Relaxed point defects in In7GaO12 (R-3)

Each is one defect in a periodic cell, named by the atoms that it adds and removes. Nearby atoms may have rearranged, and its site needn't be the most stable one. Unless it was free, the lattice is the bulk crystal's, which may come from another functional.

One interstitial In atom (Ga4In29O48, charge +3), loosely relaxed in r2SCAN:
81
Lattice="0 0 -10.5765 -9.1025 5.2553 -3.5255 9.1025 5.2553 -3.5255" pbc="T T T"
O 0.558 9.096 -16.209
In -1.601 8.46 -15.576
O 2.74 8.113 -14.841
O 3.744 4.34 -13.363
O -1.035 9.062 -13.437
O 0.586 3.814 -12.863
O -1.515 5.49 -12.913
O 0.959 6.517 -12.917
In -3.625 5.834 -12.823
In 2.342 8.175 -12.755
O 7.597 5.482 -12.686
In 5.355 5.785 -12.696
In -6.53 4.895 -12.053
In -1.379 3.512 -12.004
In 2.19 4.964 -11.931
O -5.441 6.671 -11.908
In -0.807 7.309 -11.945
O -2.942 7.698 -11.867
O 3.58 6.656 -11.815
O -3.472 4.185 -11.365
O 5.655 4.085 -11.316
O 2.639 2.818 -11.24
O 0.827 8.743 -11.243
In 9.099 5.256 -11.077
Ga 4.518 7.898 -10.61
Ga -0.003 0.002 -10.544
O -1.112 3.893 -9.967
O -7.335 5.086 -9.908
O -0.761 7.051 -9.851
O 1.885 5.1 -9.837
O 5.162 6.425 -9.391
O -3.995 6.457 -9.39
In -3.24 4.457 -9.298
O 3.008 8.098 -9.338
O 0.945 1.193 -9.158
In 2.331 2.983 -9.169
In 5.909 4.398 -9.229
In 0.865 8.431 -9.126
In 0.018 5.349 -8.829
In -0.975 2.416 -8.521
In -2.352 7.564 -8.479
O -3.059 2.466 -8.383
In 3.201 6.134 -8.406
In -5.922 6.161 -8.42
O -5.195 4.117 -8.341
O 3.973 4.083 -8.292
O -0.965 9.276 -8.199
O 0.711 3.576 -7.789
O -1.888 5.411 -7.84
O 7.161 5.427 -7.721
O 1.12 6.82 -7.714
Ga 4.579 2.649 -7.087
O -0.739 1.623 -6.387
O -2.815 7.602 -6.442
O -5.725 6.329 -6.325
O 3.473 6.33 -6.311
O 2.982 2.83 -5.867
O -3.593 3.825 -5.865
O 5.508 3.859 -5.817
In -2.237 5.478 -5.773
In 0.854 3.199 -5.703
In 6.867 5.549 -5.605
In 1.416 7.003 -5.643
In 4.621 7.823 -5.303
In -5.372 4.695 -4.953
In -2.371 2.303 -4.894
In 3.711 4.673 -4.88
O -0.606 6.63 -4.857
In 0.004 0.002 -4.776
O -0.966 3.955 -4.813
O 1.549 5.031 -4.763
O -7.549 5.041 -4.671
O -3.741 6.173 -4.315
O 1.12 1.604 -4.193
O 5.345 6.133 -4.19
Ga 0.003 5.223 -3.556
O -5.175 4.274 -2.916
O -2.619 2.39 -2.801
In 1.371 1.793 -2.076
In 4.464 2.6 -1.778
O -0.589 1.454 -1.15

One interstitial In atom (Ga4In29O48, charge +1), loosely relaxed in r2SCAN:
81
Lattice="0 0 -10.5765 -9.1025 5.2553 -3.5255 9.1025 5.2553 -3.5255" pbc="T T T"
O 0.569 9.095 -16.224
In -1.597 8.472 -15.585
O 2.744 8.101 -14.84
O 3.741 4.338 -13.37
O -1.043 9.048 -13.424
O 0.585 3.818 -12.862
O -1.516 5.491 -12.91
O 0.961 6.515 -12.923
In -3.627 5.836 -12.819
In 2.345 8.18 -12.756
O 7.592 5.475 -12.696
In 5.358 5.784 -12.698
In -6.539 4.892 -12.064
In -1.38 3.513 -12.004
In 2.19 4.966 -11.936
O -5.442 6.671 -11.91
In -0.807 7.314 -11.946
O -2.95 7.691 -11.856
O 3.58 6.654 -11.819
O -3.476 4.184 -11.362
O 5.639 4.086 -11.314
O 2.638 2.82 -11.245
O 0.839 8.732 -11.238
Ga 4.522 7.897 -10.611
Ga -0.002 0.002 -10.539
O -1.112 3.903 -9.97
O -7.316 5.083 -9.892
O -0.765 7.048 -9.851
O 1.886 5.104 -9.844
O 5.16 6.425 -9.398
O -3.996 6.455 -9.388
In -3.241 4.454 -9.294
O 3.011 8.098 -9.337
O 0.943 1.202 -9.172
In 2.328 2.98 -9.172
In 5.911 4.392 -9.232
In 0.864 8.434 -9.125
In 0.019 5.349 -8.829
In -0.969 2.407 -8.53
In -2.353 7.562 -8.48
O -3.06 2.464 -8.384
In 3.203 6.132 -8.411
In -5.927 6.159 -8.422
O -5.186 4.115 -8.329
O 3.972 4.084 -8.296
O -0.965 9.271 -8.194
O 0.718 3.588 -7.788
O -1.888 5.41 -7.837
O 7.143 5.422 -7.718
O 1.121 6.819 -7.718
In 0.001 0.002 -7.532
Ga 4.576 2.647 -7.088
O -0.742 1.639 -6.373
O -2.823 7.598 -6.445
O -5.719 6.327 -6.326
O 3.477 6.327 -6.319
O 2.985 2.834 -5.874
O -3.591 3.825 -5.864
O 5.507 3.857 -5.817
In -2.237 5.48 -5.768
In 0.847 3.2 -5.706
In 6.871 5.546 -5.604
In 1.415 7.005 -5.646
In 4.621 7.821 -5.303
In -5.37 4.695 -4.954
In -2.366 2.3 -4.897
In 3.71 4.672 -4.885
O -0.606 6.63 -4.859
O -0.97 3.965 -4.801
O 1.55 5.031 -4.766
In 0.005 0.002 -4.748
O -7.547 5.043 -4.669
O -3.742 6.175 -4.311
O 1.123 1.622 -4.188
O 5.343 6.132 -4.194
Ga 0.002 5.227 -3.557
O -5.164 4.268 -2.92
O -2.618 2.393 -2.8
In 1.367 1.791 -2.076
In 4.463 2.601 -1.779
O -0.592 1.456 -1.145

One interstitial In atom (Ga4In29O48, charge +2, atomic moments summing to 0.7 μB), loosely relaxed in r2SCAN:
81
Lattice="0 0 -10.5765 -9.1025 5.2553 -3.5255 9.1025 5.2553 -3.5255" pbc="T T T"
O 0.565 9.097 -16.217
In -1.599 8.468 -15.583
O 2.742 8.106 -14.841
O 3.741 4.339 -13.366
O -1.039 9.056 -13.429
O 0.585 3.816 -12.862
O -1.516 5.491 -12.912
O 0.96 6.516 -12.92
In -3.626 5.835 -12.821
In 2.344 8.179 -12.756
O 7.595 5.476 -12.69
In 5.355 5.784 -12.696
In -6.535 4.893 -12.06
In -1.38 3.513 -12.004
In 2.19 4.965 -11.933
O -5.442 6.671 -11.91
In -0.807 7.311 -11.946
O -2.946 7.694 -11.861
O 3.579 6.655 -11.817
O -3.474 4.185 -11.363
O 5.646 4.086 -11.315
O 2.638 2.819 -11.242
O 0.833 8.738 -11.24
Ga 4.52 7.897 -10.611
Ga -0.002 0.002 -10.541
O -1.112 3.899 -9.969
O -7.323 5.084 -9.901
O -0.762 7.05 -9.851
O 1.886 5.103 -9.84
O 5.161 6.425 -9.395
O -3.995 6.455 -9.39
In -3.24 4.455 -9.296
O 3.009 8.098 -9.338
O 0.943 1.199 -9.166
In 2.33 2.982 -9.17
In 5.91 4.394 -9.231
In 0.864 8.432 -9.126
In 0.019 5.35 -8.829
In -0.971 2.409 -8.529
In -2.353 7.562 -8.48
O -3.059 2.465 -8.384
In 3.203 6.134 -8.408
In -5.925 6.159 -8.422
O -5.19 4.115 -8.333
O 3.973 4.084 -8.294
O -0.965 9.273 -8.196
O 0.714 3.581 -7.789
O -1.887 5.412 -7.839
O 7.15 5.424 -7.719
O 1.121 6.819 -7.716
In 0.001 0.002 -7.539
Ga 4.578 2.648 -7.087
O -0.74 1.631 -6.378
O -2.819 7.6 -6.444
O -5.722 6.328 -6.327
O 3.475 6.328 -6.315
O 2.983 2.832 -5.871
O -3.591 3.825 -5.865
O 5.508 3.858 -5.816
In -2.237 5.48 -5.77
In 0.85 3.2 -5.705
In 6.869 5.547 -5.603
In 1.416 7.003 -5.644
In 4.621 7.822 -5.303
In -5.371 4.695 -4.954
In -2.369 2.302 -4.896
In 3.71 4.672 -4.883
O -0.605 6.632 -4.858
In 0.002 0.002 -4.759
O -0.968 3.961 -4.806
O 1.55 5.031 -4.765
O -7.548 5.042 -4.671
O -3.743 6.173 -4.313
O 1.122 1.612 -4.19
O 5.344 6.132 -4.191
Ga 0.003 5.226 -3.557
O -5.169 4.27 -2.919
O -2.618 2.392 -2.801
In 1.369 1.792 -2.075
In 4.463 2.6 -1.779
O -0.591 1.455 -1.146

O in place of one Ga atom (Ga3In28O49, charge +1, atomic moments summing to 1.7 μB), loosely relaxed in r2SCAN:
80
Lattice="0 0 -10.5765 -9.1025 5.2553 -3.5255 9.1025 5.2553 -3.5255" pbc="T T T"
O 0.621 8.974 -16.236
In -1.285 8.71 -15.503
O 2.744 8.025 -14.767
Ga -0.022 5.231 -14.08
O -5.294 4.336 -13.396
O 3.735 4.356 -13.372
O -1.097 8.98 -13.394
O 7.618 5.632 -13.08
O 0.527 3.698 -12.78
O -1.563 5.488 -12.848
In 5.26 5.857 -12.764
O 0.937 6.437 -12.835
In -3.731 5.817 -12.744
In 2.313 8.186 -12.714
In 4.614 2.673 -12.361
In 0.019 10.491 -12.331
In -6.916 4.9 -11.987
In -1.431 3.57 -11.906
In 2.179 4.924 -11.922
In -0.846 7.35 -11.929
O -5.525 6.644 -11.835
O 3.546 6.647 -11.77
O -3.011 7.682 -11.843
O 5.808 4.271 -11.412
O 2.742 2.838 -11.27
O -3.457 4.152 -11.288
O 0.768 8.767 -11.27
O -0.467 0.375 -10.57
Ga -4.563 7.868 -10.6
Ga 4.543 7.878 -10.547
O -7.222 5.047 -9.863
O -1.1 3.759 -9.839
O 1.862 5.067 -9.836
O -0.8 6.997 -9.834
O -3.984 6.403 -9.376
In 5.957 4.405 -9.258
O 5.155 6.429 -9.331
O 3.033 8.078 -9.304
In 2.383 3 -9.19
In -3.207 4.377 -9.2
O 0.976 1.367 -9.106
In 0.904 8.516 -9.131
In 0.002 5.305 -8.787
O -1.046 9.201 -8.489
In -0.863 2.198 -8.351
In -5.942 6.101 -8.438
In 3.177 6.13 -8.406
In -2.402 7.487 -8.424
O -3.013 2.365 -8.312
O -5.134 4.057 -8.268
O 3.999 4.093 -8.308
O -1.899 5.404 -7.758
O 7.227 5.433 -7.779
O 0.775 3.587 -7.724
O 1.103 6.808 -7.742
O -5.548 6.435 -6.398
O -2.617 7.714 -6.35
O -0.775 1.71 -6.32
O 3.457 6.329 -6.321
O 2.982 2.826 -5.834
O -3.57 3.849 -5.795
O 5.463 3.813 -5.8
In 6.769 5.51 -5.739
In -2.214 5.551 -5.664
In 0.836 3.153 -5.635
In 1.391 7.003 -5.63
In 4.554 7.876 -5.289
In -2.326 2.306 -4.872
In -5.365 4.741 -4.927
In 3.667 4.672 -4.892
O -7.439 5.09 -4.899
O -0.602 6.644 -4.753
O -0.966 3.99 -4.728
O 1.535 5.008 -4.723
O 5.3 6.126 -4.253
O 1.091 1.511 -4.209
O -3.762 6.205 -4.248
O -2.603 2.392 -2.748
In 1.47 1.736 -2.131
O -0.756 1.344 -1.026

O in place of one Ga atom (Ga3In28O49, charge -1), loosely relaxed in r2SCAN:
80
Lattice="0 0 -10.5765 -9.1025 5.2553 -3.5255 9.1025 5.2553 -3.5255" pbc="T T T"
O 0.683 8.87 -16.235
In -1.266 8.678 -15.537
O 2.78 7.986 -14.732
Ga -0.007 5.247 -14.078
O -5.303 4.323 -13.376
O 3.784 4.361 -13.378
O -1.102 8.953 -13.4
O 0.648 3.847 -12.864
O -1.562 5.46 -12.851
O 0.937 6.516 -12.853
In -3.739 5.78 -12.736
In 5.329 5.84 -12.729
In 2.293 8.208 -12.69
O 7.725 5.549 -12.63
In -0.003 10.486 -12.323
In -1.388 3.478 -12.007
In -6.905 4.831 -11.993
In 2.206 4.951 -11.955
O -5.614 6.647 -11.861
In -0.853 7.34 -11.928
O -3.053 7.65 -11.865
O 3.563 6.652 -11.796
O 5.753 4.217 -11.382
O 2.704 2.811 -11.265
O -3.445 4.15 -11.294
O 0.752 8.803 -11.222
Ga 4.509 7.895 -10.556
O -0.282 0.675 -10.032
O -1.096 3.721 -9.874
O -7.245 5.037 -9.884
O 1.872 5.056 -9.867
O -0.823 6.915 -9.89
O -3.988 6.431 -9.382
O 5.138 6.423 -9.371
In 5.949 4.392 -9.251
O 3 8.073 -9.319
In 2.338 2.989 -9.211
In -3.203 4.416 -9.236
O 0.799 1.195 -9.137
In 0.8 8.57 -9.031
In 0 5.295 -8.85
In -2.364 7.551 -8.455
In -5.947 6.116 -8.442
In 3.166 6.132 -8.422
In -0.934 2.318 -8.258
O -3.053 2.42 -8.311
O -5.149 4.083 -8.285
O 3.975 4.088 -8.336
O -1.072 9.172 -8.34
O -1.888 5.375 -7.773
O 7.204 5.416 -7.795
O 1.102 6.763 -7.758
O 0.788 3.571 -7.744
Ga 4.525 2.639 -7.086
O -5.576 6.427 -6.398
O -0.787 1.737 -6.278
O 3.452 6.309 -6.325
O -2.653 7.659 -6.338
O 5.462 3.861 -5.853
O 2.99 2.84 -5.845
O -3.589 3.854 -5.817
In -2.223 5.541 -5.68
In 6.96 5.51 -5.663
In 0.849 3.168 -5.628
In 1.417 6.943 -5.643
In 4.556 7.846 -5.268
In -4.522 7.897 -5.3
In -2.362 2.293 -4.866
In -5.37 4.722 -4.918
In 3.734 4.681 -4.895
O -7.398 5.08 -4.822
O -0.606 6.616 -4.766
O -0.964 3.99 -4.737
O 1.57 5.007 -4.731
O 1.134 1.506 -4.266
O 5.403 6.134 -4.209
O -3.778 6.174 -4.238
O -2.806 2.452 -2.859
In 1.38 1.715 -2.136
O -0.631 1.58 -1.659

O in place of one Ga atom (Ga3In28O49, charge -3), loosely relaxed in r2SCAN:
80
Lattice="0 0 -10.5765 -9.1025 5.2553 -3.5255 9.1025 5.2553 -3.5255" pbc="T T T"
O 0.637 8.909 -16.214
In -4.515 7.87 -15.844
In -1.306 8.674 -15.535
O 2.749 7.992 -14.753
Ga 0.026 5.224 -14.079
O -5.352 4.347 -13.377
O 3.773 4.324 -13.367
O -1.064 8.971 -13.415
O -1.537 5.446 -12.861
O 0.966 6.522 -12.867
O 0.687 3.876 -12.839
O 7.345 5.398 -12.693
In -3.698 5.765 -12.717
In 5.288 5.817 -12.723
In 2.321 8.219 -12.716
In -1.382 3.461 -12.003
In -6.963 4.937 -12.025
In 2.235 4.938 -11.922
In -0.811 7.338 -11.947
O -5.418 6.626 -11.796
O 3.571 6.653 -11.788
O -2.958 7.665 -11.828
O 2.722 2.79 -11.255
O -3.436 4.131 -11.283
O 5.655 4.117 -11.262
O 0.778 8.805 -11.249
Ga -4.506 7.884 -10.591
O -1.308 0.92 -10.392
O -1.058 3.772 -9.912
O -7.215 5.027 -9.878
O -0.775 6.863 -9.928
O 1.926 5.047 -9.846
O -3.939 6.408 -9.352
O 5.171 6.419 -9.36
O 3.044 8.053 -9.337
In -3.14 4.373 -9.219
In 5.988 4.389 -9.203
In 2.377 2.942 -9.145
In 0.841 8.535 -9.093
O 1.064 1.357 -9.04
In -9.091 5.258 -8.794
In 0.026 5.28 -8.833
In -0.796 2.088 -8.516
In -5.913 6.11 -8.462
In -2.326 7.511 -8.451
In 3.193 6.119 -8.429
O -1.017 9.094 -8.404
O -2.996 2.423 -8.313
O -5.121 4.068 -8.285
O 4.006 4.077 -8.303
O -1.873 5.411 -7.764
O 1.109 6.802 -7.773
O 0.763 3.671 -7.705
O 7.229 5.415 -7.738
Ga -4.524 2.628 -7.039
O -0.775 1.701 -6.369
O 3.413 6.318 -6.352
O -5.533 6.409 -6.407
O -2.656 7.643 -6.329
O 3.018 2.835 -5.865
O -3.56 3.839 -5.809
O 5.492 3.849 -5.802
In 0.837 3.148 -5.69
In -2.201 5.512 -5.675
In 1.401 6.976 -5.654
In 6.994 5.508 -5.464
In 4.515 7.866 -5.284
In -5.348 4.698 -4.915
In 3.712 4.673 -4.907
O -7.386 5.055 -4.908
In -2.305 2.252 -4.846
O 1.563 5.006 -4.758
O -0.603 6.6 -4.762
O -0.942 3.958 -4.726
O 1.192 1.524 -4.296
O -3.752 6.125 -4.229
O 5.218 6.122 -4.24
O -2.86 2.524 -2.871
In 1.438 1.723 -2.134
O -0.598 1.647 -2.001

O in place of one Ga atom (Ga3In28O49, charge +2, atomic moments summing to 0.8 μB), loosely relaxed in r2SCAN:
80
Lattice="0 0 -10.5765 -9.1025 5.2553 -3.5255 9.1025 5.2553 -3.5255" pbc="T T T"
O 0.612 8.988 -16.269
In 4.552 7.872 -15.856
In -1.294 8.672 -15.49
O 2.725 8.052 -14.783
Ga -0.02 5.24 -14.083
O -5.316 4.339 -13.382
O 3.723 4.327 -13.359
O -1.1 8.975 -13.394
O 7.669 5.674 -13.203
O -1.575 5.495 -12.861
O 0.517 3.748 -12.774
In 5.242 5.849 -12.756
O 0.934 6.455 -12.845
In -3.733 5.825 -12.725
In 2.313 8.188 -12.726
In 4.596 2.658 -12.328
In 0.011 10.492 -12.329
In -6.924 4.937 -11.973
In -1.448 3.581 -11.905
In 2.17 4.944 -11.91
In -0.855 7.343 -11.939
O -5.529 6.645 -11.825
O 3.537 6.653 -11.767
O -3.015 7.685 -11.831
O 5.826 4.264 -11.425
O 2.719 2.835 -11.266
O -3.472 4.159 -11.283
O 0.775 8.77 -11.278
O -0.458 0.391 -10.583
Ga -4.567 7.869 -10.588
Ga 4.554 7.872 -10.557
O -7.23 5.055 -9.858
O -1.104 3.761 -9.841
O 1.863 5.075 -9.829
O -0.794 6.988 -9.846
In 5.949 4.401 -9.256
O -3.993 6.406 -9.348
O 5.149 6.429 -9.336
O 3.037 8.101 -9.291
O 0.943 1.358 -9.172
In 2.355 2.988 -9.175
In -3.203 4.383 -9.197
In 0.893 8.441 -9.182
In 0.003 5.301 -8.78
O -1.001 9.216 -8.488
In -5.947 6.088 -8.426
In 3.186 6.114 -8.401
In -2.387 7.506 -8.424
In -0.837 2.215 -8.342
O -3 2.346 -8.324
O -5.131 4.049 -8.268
O 3.995 4.085 -8.307
O -1.894 5.415 -7.762
O 7.224 5.435 -7.783
O 0.779 3.609 -7.706
O 1.115 6.811 -7.748
O -0.768 1.704 -6.319
O -5.632 6.345 -6.322
O 3.469 6.328 -6.316
O -2.649 7.706 -6.347
O 2.985 2.814 -5.806
O -3.543 3.834 -5.811
O 5.464 3.815 -5.792
In -2.195 5.54 -5.675
In 6.78 5.502 -5.741
In 0.842 3.159 -5.63
In 1.407 6.996 -5.646
In -2.314 2.295 -4.868
In -5.293 4.687 -4.88
In 3.673 4.67 -4.885
O -7.427 5.092 -4.91
O -0.591 6.641 -4.77
O -0.957 3.987 -4.721
O 1.542 5.019 -4.719
O 1.089 1.511 -4.189
O 5.314 6.117 -4.239
O -3.753 6.191 -4.248
O -2.618 2.393 -2.745
In 1.417 1.809 -2.12
O -0.699 1.375 -1.09

O in place of one Ga atom (Ga3In28O49, charge -2, atomic moments summing to 0.9 μB), loosely relaxed in r2SCAN:
80
Lattice="0 0 -10.5765 -9.1025 5.2553 -3.5255 9.1025 5.2553 -3.5255" pbc="T T T"
O 0.629 8.915 -16.21
In -1.298 8.63 -15.519
O 2.76 8.005 -14.767
O -5.321 4.335 -13.381
O 3.771 4.331 -13.374
O -1.079 8.962 -13.416
O 0.656 3.836 -12.863
O -1.539 5.451 -12.863
O 0.965 6.5 -12.871
O 7.488 5.438 -12.681
In -3.703 5.776 -12.725
In 5.283 5.809 -12.711
In 2.324 8.209 -12.732
In 0.024 10.495 -12.338
In -1.362 3.481 -11.986
In -6.975 4.958 -12.049
In 2.213 4.928 -11.933
In -0.814 7.332 -11.942
O -5.447 6.624 -11.814
O 3.562 6.646 -11.789
O -2.973 7.667 -11.838
O 2.732 2.806 -11.273
O -3.411 4.127 -11.296
O 5.698 4.151 -11.317
O 0.782 8.788 -11.265
Ga -4.531 7.875 -10.598
Ga 4.562 7.875 -10.574
O -1.447 0.937 -10.365
O -1.063 3.768 -9.883
O -7.211 5.039 -9.885
O 1.904 5.043 -9.852
O -0.775 6.884 -9.914
O -3.943 6.415 -9.361
O 5.169 6.407 -9.367
O 3.041 8.05 -9.346
In 2.359 2.946 -9.165
In -3.146 4.376 -9.223
In 5.971 4.38 -9.223
O 1.018 1.37 -9.11
In 0.827 8.548 -9.095
In 0.023 5.296 -8.818
In -5.917 6.103 -8.455
In -2.33 7.535 -8.463
In -0.767 2.172 -8.417
In 3.182 6.118 -8.434
O -1.043 9.151 -8.433
O -2.987 2.391 -8.316
O -5.112 4.06 -8.298
O 3.992 4.073 -8.317
O -1.882 5.413 -7.768
O 7.242 5.418 -7.774
O 1.114 6.814 -7.767
O 0.767 3.678 -7.679
O 3.443 6.326 -6.352
O -5.537 6.401 -6.408
O -0.764 1.706 -6.34
O -2.647 7.659 -6.341
O 3.006 2.824 -5.844
O -3.562 3.83 -5.815
O 5.469 3.857 -5.833
In 0.848 3.152 -5.652
In -2.203 5.513 -5.686
In 1.42 6.986 -5.655
In 6.947 5.51 -5.619
In -4.512 7.872 -5.289
In 4.544 7.867 -5.285
In -2.319 2.263 -4.877
In -5.346 4.69 -4.92
In 3.714 4.68 -4.907
O -7.377 5.043 -4.888
O 1.57 5.017 -4.753
O -0.596 6.592 -4.775
O -0.951 3.961 -4.726
O 1.153 1.509 -4.256
O -3.746 6.138 -4.241
O 5.264 6.123 -4.227
Ga 0.019 5.228 -3.514
O -2.77 2.423 -2.84
In 1.444 1.707 -2.118
O -0.566 1.566 -1.647

O in place of one In atom (Ga4In27O49, charge +1, atomic moments summing to 1.7 μB), loosely relaxed in r2SCAN:
80
Lattice="0 0 -10.5765 -9.1025 5.2553 -3.5255 9.1025 5.2553 -3.5255" pbc="T T T"
O 0.51 9.072 -16.357
In 4.536 7.882 -15.829
In -1.359 8.66 -15.416
O 2.646 8.065 -14.815
Ga -8.975 5.317 -14.135
O -5.341 4.329 -13.401
O 3.758 4.375 -13.369
O -1.078 8.923 -13.351
O 0.569 3.796 -12.907
O -1.574 5.44 -12.927
O 0.939 6.471 -12.841
In -3.732 5.811 -12.742
In 5.31 5.813 -12.691
In 2.31 8.17 -12.732
O 7.646 5.69 -12.603
In 4.534 2.649 -12.345
In 0.043 10.433 -12.335
In -1.389 3.501 -11.919
In -6.849 4.939 -11.94
In 2.169 4.926 -11.918
In -0.85 7.265 -11.898
O -5.48 6.66 -11.77
O 3.549 6.664 -11.769
O -2.977 7.675 -11.831
O 2.671 2.838 -11.313
O -3.526 4.177 -11.315
O 5.712 4.193 -11.324
O 0.796 8.771 -11.269
Ga 4.449 7.917 -10.504
O -1.17 3.971 -9.95
O -7.217 5.06 -9.854
O 1.863 5.075 -9.852
O -0.764 7.015 -9.803
O 1.175 1.135 -9.476
In -3.102 4.49 -9.258
O -3.932 6.48 -9.322
O 5.135 6.463 -9.333
O 2.98 8.088 -9.278
In 2.297 2.918 -9.193
In 5.953 4.413 -9.221
In 0.823 8.395 -9.177
In -0.01 5.176 -8.741
In -5.898 6.138 -8.472
O -3.235 2.498 -8.364
In 3.145 6.072 -8.394
In -2.308 7.606 -8.386
O -0.856 1.475 -8.257
O -5.122 4.075 -8.315
O 4.013 4.082 -8.329
O -0.961 9.343 -8.193
O 7.293 5.585 -7.864
O 0.974 3.632 -7.696
O -1.882 5.493 -7.724
O 1.097 6.774 -7.735
Ga 4.595 2.659 -7.069
O -1.059 1.27 -6.941
O -5.701 6.398 -6.389
O 3.479 6.343 -6.307
O -2.676 7.751 -6.307
O 3.088 2.876 -5.768
O -3.644 3.891 -5.793
O 5.583 3.911 -5.844
In 0.947 3.268 -5.713
In -2.243 5.554 -5.682
In 6.931 5.589 -5.684
In 1.377 7.016 -5.677
O -0.963 3.881 -4.898
In -5.437 4.747 -4.885
In 3.768 4.723 -4.881
O -7.559 5.042 -4.877
In -2.462 2.376 -4.806
O -0.604 6.628 -4.777
O 1.564 5.066 -4.727
O 1.028 1.573 -4.387
O -3.808 6.185 -4.261
O 5.38 6.16 -4.175
Ga 0 5.237 -3.529
O -2.694 2.421 -2.746
In 1.367 1.798 -2.233
O -0.561 1.468 -1.247

O in place of one In atom (Ga4In27O49, charge -1), loosely relaxed in r2SCAN:
80
Lattice="0 0 -10.5765 -9.1025 5.2553 -3.5255 9.1025 5.2553 -3.5255" pbc="T T T"
O 0.607 9.022 -16.386
In 4.536 7.878 -15.845
In -1.369 8.714 -15.485
O 2.675 8.059 -14.798
O -5.321 4.319 -13.392
O 3.8 4.34 -13.38
O -1.079 8.964 -13.381
O 7.48 5.245 -12.99
O 0.599 3.8 -12.889
O -1.547 5.47 -12.89
O 0.995 6.475 -12.839
In 5.495 5.734 -12.733
In -3.716 5.802 -12.717
In 2.382 8.169 -12.72
In 0.016 10.465 -12.372
In -6.883 4.935 -11.958
In 2.254 4.926 -11.956
In -1.37 3.502 -11.931
In -0.82 7.304 -11.924
O -5.477 6.632 -11.775
O 3.725 6.659 -11.836
O -2.972 7.666 -11.811
O 2.661 2.801 -11.313
O -3.504 4.157 -11.292
O 0.818 8.784 -11.295
O 5.637 4.107 -11.25
Ga -0.027 0.095 -10.486
Ga 4.498 7.869 -10.484
O -1.167 3.932 -9.949
O 1.88 5.075 -9.909
O -7.194 5.048 -9.837
O -0.754 6.974 -9.847
O 1.09 1.158 -9.375
O -3.934 6.447 -9.325
O 5.095 6.437 -9.266
O 2.973 8.084 -9.318
In 2.264 2.88 -9.198
In -3.088 4.428 -9.217
In 5.931 4.396 -9.194
In 0.82 8.428 -9.183
In -0.002 5.186 -8.788
In -5.894 6.103 -8.454
In 3.11 6.035 -8.397
In -2.309 7.588 -8.412
O -5.019 4.026 -8.308
O 3.981 4.043 -8.321
O -0.956 9.282 -8.327
O -2.839 2.306 -8.099
O -1.395 2.371 -7.787
O 7.271 5.497 -7.798
O 1.09 6.781 -7.767
O 1.083 3.773 -7.669
O -1.864 5.471 -7.734
Ga 4.558 2.633 -7.055
O -1.082 1.737 -6.483
O -5.706 6.35 -6.377
O 3.447 6.343 -6.327
O -2.723 7.647 -6.329
O 3.043 2.834 -5.756
O -3.633 3.866 -5.778
O 5.524 3.884 -5.829
In 0.862 3.228 -5.725
In -2.238 5.557 -5.672
In 6.903 5.564 -5.664
In 1.376 7.016 -5.685
In -4.572 7.864 -5.276
In -5.452 4.717 -4.877
In 3.726 4.71 -4.887
In -2.405 2.351 -4.827
O -0.958 3.993 -4.794
O -7.581 5.049 -4.802
O -0.598 6.676 -4.762
O 1.561 5.056 -4.736
O 1.004 1.559 -4.346
O -3.813 6.146 -4.236
O 5.319 6.173 -4.233
Ga 0.008 5.243 -3.526
O -2.685 2.437 -2.771
In 1.348 1.758 -2.195
O -0.588 1.466 -1.259

O in place of one In atom (Ga4In27O49, charge -3), loosely relaxed in r2SCAN:
80
Lattice="0 0 -10.5765 -9.1025 5.2553 -3.5255 9.1025 5.2553 -3.5255" pbc="T T T"
O 0.596 9.058 -16.409
In -1.375 8.788 -15.486
O 2.651 8.073 -14.828
O -5.343 4.357 -13.395
O 3.818 4.377 -13.384
O -1.104 8.793 -13.37
O 7.409 5.19 -13.191
O 0.601 3.811 -12.898
O -1.57 5.464 -12.899
O 0.957 6.478 -12.869
In -3.731 5.825 -12.709
In 5.519 5.896 -12.699
In 2.35 8.188 -12.736
In 0.005 10.436 -12.371
In -4.576 2.65 -12.346
In 4.557 2.661 -12.339
In 2.24 4.944 -11.975
In -6.925 4.974 -11.961
In -1.378 3.507 -11.943
In -0.841 7.267 -11.912
O 3.562 6.646 -11.824
O -5.505 6.658 -11.777
O -2.991 7.667 -11.784
O 2.675 2.827 -11.322
O -3.51 4.175 -11.297
O 5.645 4.17 -11.28
O 0.795 8.765 -11.302
Ga 4.538 7.888 -10.571
Ga -0.025 0.097 -10.532
O -1.123 3.923 -9.974
O -7.204 5.056 -9.864
O 1.87 5.081 -9.921
O -0.744 6.95 -9.85
O 1.074 1.199 -9.423
O -3.921 6.428 -9.332
O 5.102 6.456 -9.277
O 2.997 8.09 -9.32
In 2.271 2.915 -9.21
In -3.095 4.331 -9.181
In 6 4.44 -9.229
In 0.848 8.425 -9.209
In -0.001 5.174 -8.786
O 4.023 4.057 -8.351
In 3.124 6.041 -8.425
In -5.905 6.118 -8.45
In -2.297 7.574 -8.417
O -0.927 9.268 -8.395
O -3.119 2.451 -8.263
O -5.176 4.113 -8.272
O 1.089 6.803 -7.783
O -1.853 5.467 -7.736
O 7.262 5.483 -7.749
O 1.199 3.884 -7.649
Ga 4.564 2.648 -7.05
O -1.091 0.762 -6.887
O -0.967 2.169 -6.432
O -5.671 6.395 -6.358
O 3.443 6.359 -6.349
O -2.706 7.644 -6.333
O 3.049 2.846 -5.754
O -3.637 3.91 -5.768
O 5.519 3.882 -5.799
In 0.852 3.216 -5.74
In -2.234 5.574 -5.67
In 1.366 7.027 -5.709
In 6.889 5.573 -5.637
In -2.385 2.358 -4.867
In -5.43 4.734 -4.898
In 3.721 4.733 -4.88
O -7.565 5.059 -4.82
O -0.585 6.713 -4.793
O -0.957 4.06 -4.748
O 1.566 5.063 -4.746
O 1.059 1.527 -4.319
O 5.286 6.211 -4.258
O -3.81 6.192 -4.219
Ga 0.003 5.272 -3.54
O -2.694 2.461 -2.796
In 1.367 1.775 -2.199
O -0.58 1.475 -1.295
